Relaxed structures: Pm-3m Ni3Ge(110) on Pnma SrZrO3(001)

3 cells of Ni3Ge(110) on 1 of SrZrO3(001), with [1-11] along [100]; the film is strained by −4.5% and −5.0% in the plane and +5.5% along its normal. The learned potential PET-MAD placed the film on the substrate, for up to three pairs of terminations. DFT then relaxed up to 6 Å on each side of the interface, with the rest of the substrate held and the rest of the film rigid, and the same atoms of each slab alone.

The interface (15 Ge, 45 Ni, 42 O, 14 Sr and 14 Zr atoms), relaxed in r2SCAN+rVV10:
130
Lattice="5.8258 0 0 0 8.203 0 0 0 46.08" pbc="T T F"
O 1.919 0.054 6.941
O 1.92 4.051 6.941
O 5.608 6.154 7.444
Sr 3.055 6.155 7.653
Sr 3.083 2.054 7.815
O 5.647 2.052 7.889
Zr 0.242 4.15 7.884
Zr 0.242 8.158 7.883
O 4.127 4.293 9.036
O 4.128 8.012 9.037
O 1.122 4.355 9.638
O 1.123 7.947 9.635
O 2.739 2.052 10.308
Zr 2.95 0.008 10.708
Zr 2.95 4.094 10.709
Sr 5.63 6.154 10.742
Sr 0.183 2.052 10.769
O 3.033 6.153 11.118
O 4.588 0.313 11.961
O 4.588 3.789 11.961
O 1.675 0.313 12.397
O 1.675 3.789 12.397
O 0.107 6.152 13.204
Zr 0 0 13.624
Sr 3.091 2.051 13.589
Zr 0 4.102 13.624
Sr 2.735 6.152 13.66
O 5.718 2.051 14.045
O 4.151 4.414 14.852
O 4.151 7.89 14.852
O 1.238 4.414 15.288
O 1.238 7.89 15.288
O 2.806 2.051 16.095
Zr 2.913 0 16.515
Zr 2.913 4.102 16.515
Sr 5.648 6.152 16.48
Sr 0.178 2.051 16.551
O 3.02 6.152 16.936
O 4.588 0.313 17.743
O 4.588 3.789 17.743
O 1.675 0.313 18.179
O 1.675 3.789 18.179
O 0.107 6.152 18.986
Zr 0 0 19.407
Sr 3.091 2.051 19.371
Zr 0 4.102 19.407
Sr 2.735 6.152 19.442
O 5.718 2.051 19.827
O 4.151 4.414 20.634
O 4.151 7.89 20.634
O 1.266 4.436 21.037
O 1.261 7.866 21.043
O 2.772 2.048 22.004
Sr 0.149 2.06 22.347
Zr 2.916 4.132 22.291
Zr 2.907 8.173 22.28
Sr 5.728 6.136 22.366
O 3.128 6.153 22.651
O 4.608 0.287 23.514
O 4.624 3.828 23.498
O 1.577 0.046 23.918
O 1.569 4.028 23.901
Sr 2.864 2.068 24.949
O 0.033 6.15 25.142
Sr 2.771 6.191 25.095
Zr 5.705 0.027 25.262
Zr 5.729 4.065 25.29
O 0.285 2.03 25.416
O 3.781 4.07 26.018
O 3.784 0.009 26.057
Ni 0.49 6.003 27.166
Ni 2.32 4.418 27.316
Ni 0.509 2.016 27.375
Ni 2.47 0.455 27.474
Ni 4.358 3.299 27.65
Ni 4.375 7.408 27.656
Ni 2.361 6.529 28.634
Ge 0.531 8.068 28.601
Ge 2.421 2.52 28.733
Ni 0.518 4.063 28.708
Ge 4.389 5.354 28.746
Ni 4.401 1.243 28.855
Ni 2.396 0.449 30.008
Ni 0.532 1.923 29.985
Ni 4.419 3.306 30.093
Ni 2.45 4.611 30.064
Ni 0.503 6.049 30.068
Ni 4.366 7.342 30.072
Ge 4.383 1.212 31.348
Ni 2.45 2.548 31.335
Ge 0.513 3.957 31.36
Ni 4.391 5.319 31.39
Ge 2.438 6.67 31.371
Ni 0.487 8.075 31.36
Ni 2.441 0.525 32.671
Ni 0.502 1.907 32.663
Ni 4.381 3.251 32.681
Ni 2.439 4.617 32.676
Ni 0.505 6.006 32.684
Ni 4.383 7.373 32.68
Ni 4.385 1.211 33.99
Ge 2.443 2.579 33.99
Ni 0.501 3.946 33.99
Ge 4.385 5.313 33.99
Ni 2.443 6.68 33.99
Ge 0.501 8.047 33.99
Ni 2.443 0.528 35.294
Ni 0.503 1.895 35.293
Ni 4.385 3.262 35.294
Ni 2.445 4.629 35.293
Ni 0.501 5.997 35.294
Ni 4.386 7.364 35.293
Ge 4.385 1.212 36.6
Ni 2.444 2.58 36.608
Ge 0.501 3.947 36.6
Ni 4.386 5.315 36.608
Ge 2.443 6.681 36.6
Ni 0.502 8.049 36.608
Ni 2.443 0.529 37.936
Ni 0.499 1.898 37.934
Ni 4.385 3.264 37.936
Ni 2.441 4.632 37.934
Ni 0.501 5.998 37.936
Ni 4.383 7.367 37.934
Ni 4.385 1.215 39.217
Ge 2.442 2.582 39.191
Ni 0.501 3.949 39.217
Ge 4.384 5.317 39.191
Ni 2.443 6.683 39.217
Ge 0.5 8.051 39.191

The slab of Pnma SrZrO3(001) alone (42 O, 14 Sr and 14 Zr atoms), relaxed in r2SCAN+rVV10:
70
Lattice="5.8258 0 0 0 8.203 0 0 0 33.6" pbc="T T F"
O 1.919 0.054 7.229
O 1.92 4.051 7.229
O 5.608 6.154 7.732
Sr 3.055 6.155 7.941
Sr 3.083 2.054 8.103
O 5.647 2.052 8.177
Zr 0.242 4.15 8.172
Zr 0.242 8.158 8.171
O 4.127 4.293 9.324
O 4.128 8.012 9.325
O 1.122 4.355 9.925
O 1.123 7.947 9.923
O 2.739 2.052 10.596
Zr 2.95 0.008 10.996
Zr 2.95 4.094 10.997
Sr 5.63 6.154 11.03
Sr 0.183 2.052 11.057
O 3.033 6.153 11.406
O 4.588 0.313 12.249
O 4.588 3.789 12.249
O 1.675 0.313 12.685
O 1.675 3.789 12.685
O 0.107 6.152 13.492
Zr 0 0 13.912
Sr 3.091 2.051 13.877
Zr 0 4.102 13.912
Sr 2.735 6.152 13.948
O 5.718 2.051 14.333
O 4.151 4.414 15.14
O 4.151 7.89 15.14
O 1.238 4.414 15.576
O 1.238 7.89 15.576
O 2.806 2.051 16.383
Zr 2.913 0 16.803
Sr 0.178 2.051 16.839
Zr 2.913 4.102 16.803
Sr 5.648 6.152 16.768
O 3.02 6.152 17.224
O 4.588 0.313 18.031
O 4.588 3.789 18.031
O 1.675 0.313 18.467
O 1.675 3.789 18.467
O 0.107 6.152 19.274
Zr 0 0 19.694
Sr 3.091 2.051 19.659
Zr 0 4.102 19.694
Sr 2.735 6.152 19.73
O 5.718 2.051 20.115
O 4.151 4.414 20.922
O 4.151 7.89 20.922
O 1.256 4.425 21.354
O 1.256 7.879 21.354
O 2.8 2.051 22.202
Sr 5.653 6.152 22.549
Sr 0.209 2.051 22.576
Zr 2.886 4.108 22.61
Zr 2.886 8.196 22.609
O 3.1 6.152 23.021
O 4.715 0.258 23.677
O 4.715 3.843 23.677
O 1.702 0.19 24.283
O 1.701 3.91 24.283
Zr 5.59 0.048 25.429
Zr 5.59 4.053 25.43
O 0.177 6.152 25.421
Sr 2.745 6.152 25.504
Sr 2.764 2.05 25.693
O 0.226 2.05 25.88
O 3.915 4.151 26.375
O 3.916 8.153 26.375

The strained slab of Pm-3m Ni3Ge(110) alone (15 Ge and 45 Ni atoms), relaxed in r2SCAN+rVV10:
60
Lattice="5.8258 0 0 0 8.203 0 0 0 25.6" pbc="T T F"
Ni 2.454 0.518 6.907
Ni 0.495 1.896 6.907
Ni 4.396 3.252 6.907
Ni 2.438 4.63 6.907
Ni 0.512 5.987 6.907
Ni 4.379 7.364 6.907
Ni 4.388 1.207 8.125
Ge 2.446 2.574 8.063
Ni 0.504 3.941 8.125
Ge 4.388 5.308 8.063
Ni 2.446 6.675 8.125
Ge 0.504 8.043 8.063
Ni 2.443 0.526 9.47
Ni 0.507 1.887 9.47
Ni 4.385 3.26 9.47
Ni 2.449 4.622 9.47
Ni 0.501 5.994 9.47
Ni 4.391 7.356 9.47
Ge 4.388 1.207 10.765
Ni 2.446 2.574 10.764
Ge 0.504 3.941 10.765
Ni 4.388 5.308 10.764
Ge 2.446 6.675 10.765
Ni 0.504 8.042 10.764
Ni 2.446 0.521 12.094
Ni 0.504 1.892 12.094
Ni 4.388 3.256 12.094
Ni 2.446 4.626 12.094
Ni 0.504 5.99 12.094
Ni 4.387 7.36 12.094
Ni 4.388 1.206 13.402
Ge 2.446 2.573 13.402
Ni 0.504 3.941 13.402
Ge 4.388 5.308 13.402
Ni 2.446 6.675 13.402
Ge 0.504 8.042 13.402
Ni 2.446 0.523 14.706
Ni 0.505 1.89 14.704
Ni 4.388 3.257 14.706
Ni 2.447 4.624 14.704
Ni 0.504 5.992 14.706
Ni 4.389 7.358 14.704
Ge 4.388 1.207 16.011
Ni 2.447 2.575 16.019
Ge 0.504 3.942 16.011
Ni 4.389 5.309 16.019
Ge 2.446 6.676 16.011
Ni 0.505 8.044 16.019
Ni 2.446 0.524 17.347
Ni 0.501 1.893 17.346
Ni 4.388 3.259 17.347
Ni 2.443 4.627 17.346
Ni 0.504 5.993 17.347
Ni 4.385 7.361 17.346
Ni 4.388 1.209 18.628
Ge 2.445 2.577 18.602
Ni 0.504 3.944 18.628
Ge 4.387 5.311 18.602
Ni 2.446 6.678 18.628
Ge 0.503 8.046 18.602

The interface (15 Ge, 45 Ni, 42 O, 14 Sr and 14 Zr atoms), relaxed in r2SCAN+rVV10:
130
Lattice="5.8258 0 0 0 8.203 0 0 0 46.08" pbc="T T F"
O 3.854 0.058 6.786
O 1.856 3.995 6.91
O 0.119 6.17 7.462
Sr 2.794 6.202 7.744
Sr 2.951 2.092 7.836
Zr 5.497 8.143 7.811
Zr 0.204 4.144 7.9
O 5.69 2.047 8.024
O 4.084 4.371 8.986
O 1.447 8.005 9.25
O 4.395 7.757 9.376
O 1.12 4.295 9.646
O 2.854 2.05 10.341
Sr 0.147 2.05 10.735
Zr 2.958 4.105 10.727
Sr 5.743 6.191 10.741
Zr 2.89 8.201 10.74
O 2.907 6.142 11.162
O 4.588 0.313 11.971
O 4.588 3.789 11.971
O 1.675 0.313 12.408
O 1.675 3.789 12.408
O 0.107 6.152 13.214
Zr 0 0 13.635
Sr 3.091 2.051 13.599
Zr 0 4.102 13.635
Sr 2.735 6.152 13.671
O 5.718 2.051 14.056
O 4.151 4.414 14.862
O 4.151 7.89 14.862
O 1.238 4.414 15.299
O 1.238 7.89 15.299
O 2.806 2.051 16.105
Zr 2.913 0 16.526
Zr 2.913 4.102 16.526
Sr 5.648 6.152 16.49
Sr 0.178 2.051 16.562
O 3.02 6.152 16.947
O 4.588 0.313 17.753
O 4.588 3.789 17.753
O 1.675 0.313 18.19
O 1.675 3.789 18.19
O 0.107 6.152 18.997
Zr 0 0 19.417
Sr 3.091 2.051 19.381
Zr 0 4.102 19.417
Sr 2.735 6.152 19.453
O 5.718 2.051 19.837
O 4.151 4.414 20.644
O 4.151 7.89 20.644
O 1.256 7.86 21.025
O 1.232 4.365 21.091
O 2.899 2.048 21.855
Sr 5.64 6.136 22.199
Zr 2.86 0.02 22.302
Sr 0.07 2.053 22.33
Zr 2.906 4.073 22.307
O 3 6.149 22.614
O 4.603 3.768 23.559
O 1.387 0.466 23.723
O 4.33 0.271 23.819
O 1.668 3.798 23.989
O 0.087 6.153 24.634
Sr 2.878 6.125 25.03
Sr 2.959 2.024 25.233
Zr 5.809 4.165 25.226
Zr 0.068 8.146 25.246
O 5.807 2.051 25.857
O 4.024 4.4 26.153
O 1.832 7.887 26.196
Ni 4.962 1.287 27.529
Ni 0.912 2.781 27.513
Ni 2.836 4.155 27.596
Ni 4.844 5.461 27.59
Ni 1.028 6.833 27.621
Ni 3.081 8.084 27.58
Ni 2.929 2.024 28.76
Ge 1.024 0.677 28.879
Ge 4.847 3.392 28.867
Ni 0.957 4.769 28.859
Ge 2.936 6.129 28.917
Ni 4.917 7.498 28.884
Ni 4.869 1.363 30.163
Ni 0.994 2.708 30.162
Ni 2.93 4.068 30.176
Ni 4.87 5.445 30.2
Ni 1.004 6.811 30.209
Ni 2.938 8.193 30.18
Ni 0.988 0.668 31.48
Ge 2.933 2.03 31.481
Ni 4.878 3.394 31.483
Ge 0.994 4.759 31.484
Ni 2.938 6.129 31.503
Ge 4.875 7.504 31.483
Ni 4.876 1.345 32.798
Ni 0.991 2.714 32.799
Ni 2.936 4.076 32.799
Ni 4.88 5.447 32.806
Ni 0.99 6.816 32.805
Ni 2.931 8.186 32.798
Ge 0.992 0.663 34.116
Ni 2.934 2.03 34.116
Ge 4.876 3.397 34.116
Ni 0.992 4.764 34.116
Ge 2.934 6.131 34.116
Ni 4.876 7.499 34.116
Ni 4.877 1.347 35.418
Ni 0.992 2.713 35.419
Ni 2.935 4.081 35.418
Ni 4.875 5.448 35.419
Ni 0.993 6.815 35.418
Ni 2.934 8.182 35.419
Ni 0.993 0.661 36.733
Ge 2.934 2.029 36.725
Ni 4.877 3.395 36.733
Ge 0.992 4.763 36.725
Ni 2.935 6.13 36.733
Ge 4.875 7.498 36.725
Ni 4.873 1.343 38.06
Ni 0.992 2.712 38.061
Ni 2.931 4.078 38.06
Ni 4.876 5.446 38.061
Ni 0.99 6.812 38.06
Ni 2.934 8.181 38.061
Ge 0.991 0.659 39.316
Ni 2.934 2.027 39.342
Ge 4.875 3.393 39.316
Ni 0.992 4.761 39.342
Ge 2.933 6.128 39.316
Ni 4.876 7.495 39.342

The slab of Pnma SrZrO3(001) alone (42 O, 14 Sr and 14 Zr atoms), relaxed in r2SCAN+rVV10:
70
Lattice="5.8258 0 0 0 8.203 0 0 0 33.6" pbc="T T F"
O 3.854 0.058 7.079
O 1.856 3.995 7.202
O 0.119 6.17 7.754
Sr 2.794 6.202 8.036
Sr 2.951 2.092 8.128
Zr 5.497 8.143 8.104
Zr 0.204 4.144 8.193
O 5.69 2.047 8.316
O 4.084 4.371 9.278
O 1.447 8.005 9.543
O 4.395 7.757 9.668
O 1.12 4.295 9.938
O 2.854 2.05 10.633
Sr 0.147 2.05 11.027
Zr 2.958 4.105 11.019
Sr 5.743 6.191 11.033
Zr 2.89 8.201 11.033
O 2.907 6.142 11.454
O 4.588 0.313 12.264
O 4.588 3.789 12.264
O 1.675 0.313 12.7
O 1.675 3.789 12.7
O 0.107 6.152 13.507
Zr 0 0 13.927
Sr 3.091 2.051 13.892
Zr 0 4.102 13.927
Sr 2.735 6.152 13.963
O 5.718 2.051 14.348
O 4.151 4.414 15.155
O 4.151 7.89 15.155
O 1.238 4.414 15.591
O 1.238 7.89 15.591
O 2.806 2.051 16.398
Zr 2.913 0 16.818
Zr 2.913 4.102 16.818
Sr 5.648 6.152 16.783
Sr 0.178 2.051 16.854
O 3.02 6.152 17.239
O 4.588 0.313 18.046
O 4.588 3.789 18.046
O 1.675 0.313 18.482
O 1.675 3.789 18.482
O 0.107 6.152 19.289
Zr 0 0 19.709
Sr 3.091 2.051 19.673
Zr 0 4.102 19.709
Sr 2.735 6.152 19.745
O 5.718 2.051 20.13
O 4.151 4.414 20.936
O 4.151 7.89 20.936
O 1.275 7.847 21.298
O 1.219 4.376 21.403
O 2.932 2.055 22.192
Sr 0.067 2.045 22.601
Zr 2.867 4.097 22.614
Sr 5.685 6.163 22.609
Zr 2.926 8.201 22.588
O 2.963 6.147 22.996
O 4.694 3.91 23.714
O 1.375 0.407 23.911
O 4.345 0.179 24.104
O 1.734 3.826 24.354
O 0.116 6.151 25.325
Zr 0.316 0.056 25.517
Zr 5.617 4.062 25.456
Sr 2.879 6.111 25.492
Sr 3.031 2.004 25.587
O 5.706 2.027 25.872
O 3.967 4.202 26.442
O 1.969 8.149 26.517

The interface (15 Ge, 45 Ni, 42 O, 14 Sr and 14 Zr atoms), relaxed in r2SCAN+rVV10:
130
Lattice="5.8258 0 0 0 8.203 0 0 0 46.08" pbc="T T F"
O 1.919 0.054 6.753
O 1.92 4.051 6.752
O 5.608 6.154 7.256
Sr 3.055 6.155 7.464
Sr 3.083 2.054 7.626
O 5.647 2.052 7.701
Zr 0.242 4.15 7.695
Zr 0.242 8.158 7.694
O 4.127 4.293 8.848
O 4.128 8.012 8.849
O 1.122 4.355 9.449
O 1.123 7.947 9.446
O 2.739 2.052 10.12
Zr 2.95 0.008 10.52
Zr 2.95 4.094 10.52
Sr 0.183 2.052 10.581
Sr 5.63 6.154 10.553
O 3.033 6.153 10.929
O 4.588 0.313 11.772
O 4.588 3.789 11.772
O 1.675 0.313 12.208
O 1.675 3.789 12.208
O 0.107 6.152 13.015
Zr 0 0 13.436
Sr 3.091 2.051 13.4
Zr 0 4.102 13.436
Sr 2.735 6.152 13.471
O 5.718 2.051 13.856
O 4.151 4.414 14.663
O 4.151 7.89 14.663
O 1.238 4.414 15.099
O 1.238 7.89 15.099
O 2.806 2.051 15.906
Zr 2.913 0 16.327
Zr 2.913 4.102 16.327
Sr 5.648 6.152 16.291
Sr 0.178 2.051 16.362
O 3.02 6.152 16.747
O 4.588 0.313 17.554
O 4.588 3.789 17.554
O 1.675 0.313 17.99
O 1.675 3.789 17.99
O 0.107 6.152 18.797
Zr 0 0 19.218
Sr 3.091 2.051 19.182
Zr 0 4.102 19.218
Sr 2.735 6.152 19.253
O 5.718 2.051 19.638
O 4.151 4.414 20.445
O 4.151 7.89 20.445
O 1.255 4.415 20.877
O 1.262 7.885 20.86
O 2.809 2.049 21.724
Sr 0.199 2.037 22.127
Zr 2.917 4.102 22.098
Sr 5.659 6.173 22.075
Zr 2.901 8.188 22.122
O 3.047 6.143 22.52
O 4.678 0.282 23.23
O 4.675 3.832 23.252
O 1.635 0.236 23.76
O 1.679 3.837 23.795
O 0.131 6.144 24.641
Zr 5.762 4.095 24.943
Sr 2.938 2.001 24.998
Sr 2.703 6.088 25.002
Zr 5.664 8.197 24.987
O 5.782 2.044 25.313
O 3.841 8.036 25.706
O 3.922 4.12 25.868
Ni 0.302 2.318 27.282
Ni 3.924 7.695 27.59
Ge 3.828 3.706 27.688
Ni 1.74 4.874 27.736
Ge 5.777 6.293 27.847
Ge 1.979 0.829 27.873
Ni 3.987 1.69 28.853
Ni 0.014 0.22 28.978
Ni 1.936 2.899 29.015
Ni 5.702 4.117 28.976
Ni 3.817 5.597 29.002
Ni 1.935 6.976 28.962
Ge 3.889 7.71 30.224
Ni 1.971 0.845 30.32
Ni 5.816 6.292 30.296
Ge 5.824 2.198 30.375
Ni 3.844 3.574 30.407
Ge 1.911 4.931 30.377
Ni 5.811 0.133 31.62
Ni 3.873 1.496 31.636
Ni 5.815 4.263 31.645
Ni 3.893 5.668 31.636
Ni 1.945 7.003 31.617
Ni 1.922 2.869 31.666
Ni 1.939 4.949 32.949
Ge 1.929 0.83 32.975
Ni 5.806 2.195 32.952
Ge 3.873 3.576 32.966
Ge 5.823 6.312 32.974
Ni 3.875 7.678 32.96
Ni 5.817 0.155 34.273
Ni 3.875 1.522 34.273
Ni 1.933 2.889 34.273
Ni 5.817 4.256 34.273
Ni 3.875 5.623 34.273
Ni 1.933 6.99 34.273
Ni 1.933 0.839 35.584
Ge 5.816 2.206 35.574
Ni 3.875 3.573 35.584
Ge 1.933 4.94 35.574
Ni 5.817 6.307 35.584
Ge 3.874 7.675 35.574
Ni 5.819 0.154 36.864
Ni 3.872 1.525 36.865
Ni 1.935 2.888 36.864
Ni 5.813 4.26 36.865
Ni 3.877 5.622 36.864
Ni 1.93 6.994 36.865
Ge 1.932 0.84 38.245
Ni 5.816 2.207 38.181
Ge 3.874 3.574 38.245
Ni 1.932 4.942 38.181
Ge 5.816 6.308 38.245
Ni 3.874 7.676 38.181
Ni 5.809 0.161 39.396
Ni 3.88 1.521 39.398
Ni 1.925 2.896 39.396
Ni 5.822 4.255 39.398
Ni 3.867 5.63 39.396
Ni 1.938 6.989 39.398

The strained slab of Pm-3m Ni3Ge(110) alone (15 Ge and 45 Ni atoms), relaxed in r2SCAN+rVV10:
60
Lattice="5.8258 0 0 0 8.203 0 0 0 25.6" pbc="T T F"
Ge 1.938 0.821 6.983
Ni 5.822 2.188 6.959
Ge 3.88 3.556 6.983
Ni 1.938 4.923 6.959
Ge 5.822 6.29 6.983
Ni 3.88 7.657 6.959
Ni 5.821 0.138 8.222
Ni 3.881 1.504 8.222
Ni 1.937 2.872 8.222
Ni 5.823 4.239 8.222
Ni 3.879 5.607 8.222
Ni 1.939 6.973 8.222
Ni 1.938 0.821 9.568
Ge 5.822 2.188 9.571
Ni 3.88 3.555 9.568
Ge 1.938 4.922 9.571
Ni 5.822 6.289 9.568
Ge 3.88 7.657 9.571
Ni 5.823 0.138 10.873
Ni 3.88 1.503 10.873
Ni 1.939 2.872 10.873
Ni 5.822 4.237 10.873
Ni 3.881 5.607 10.873
Ni 1.938 6.972 10.873
Ge 1.939 0.82 12.2
Ni 5.822 2.187 12.188
Ge 3.88 3.554 12.2
Ni 1.939 4.922 12.188
Ge 5.822 6.289 12.2
Ni 3.881 7.656 12.188
Ni 5.823 0.136 13.503
Ni 3.881 1.503 13.503
Ni 1.939 2.87 13.503
Ni 5.823 4.238 13.503
Ni 3.881 5.605 13.503
Ni 1.939 6.972 13.503
Ni 1.939 0.82 14.813
Ge 5.822 2.187 14.804
Ni 3.881 3.555 14.813
Ge 1.938 4.922 14.804
Ni 5.823 6.289 14.813
Ge 3.88 7.656 14.804
Ni 5.825 0.135 16.093
Ni 3.877 1.507 16.094
Ni 1.941 2.87 16.093
Ni 5.819 4.241 16.094
Ni 3.883 5.604 16.093
Ni 1.936 6.975 16.094
Ni 5.822 2.189 17.41
Ni 1.938 4.923 17.41
Ni 3.88 7.657 17.41
Ge 1.938 0.821 17.474
Ge 3.88 3.555 17.474
Ge 5.822 6.29 17.474
Ni 5.815 0.143 18.625
Ni 3.886 1.502 18.627
Ni 1.931 2.877 18.625
Ni 0.002 4.237 18.627
Ni 3.873 5.611 18.625
Ni 1.944 6.971 18.627
